Relaxed crystal structures

AuGeTe (P-3m1), relaxed in r2SCAN+rVV10:
{"group": "P-3m1", "cell": {"a": 4.027, "c": 10.5}, "sites": [["Ge", "2c", 0, 0, 0.1188], ["Au", "2d", "1/3", "2/3", 0.221], ["Te", "2d", "2/3", "1/3", 0.3697]]}

GeNbTe6 (P21/m), no spin, relaxed in r2SCAN+rVV10:
{"group": "P2_1/m", "cell": {"a": 5.918, "b": 3.742, "c": 21.616, "beta": 102.83}, "sites": [["Nb", "2e", 0.5022, 0.25, 0.3419], ["Ge", "2e", 0.8157, 0.75, 0.1976], ["Te", "2e", 0.9547, 0.25, 0.2949], ["Te", "2e", 0.7006, 0.25, 0.0941], ["Te", "2e", 0.2342, 0.25, 0.0646], ["Te", "2e", 0.4031, 0.75, 0.2387], ["Te", "2e", 0.801, 0.75, 0.4229], ["Te", "2e", 0.3232, 0.75, 0.4202]]}
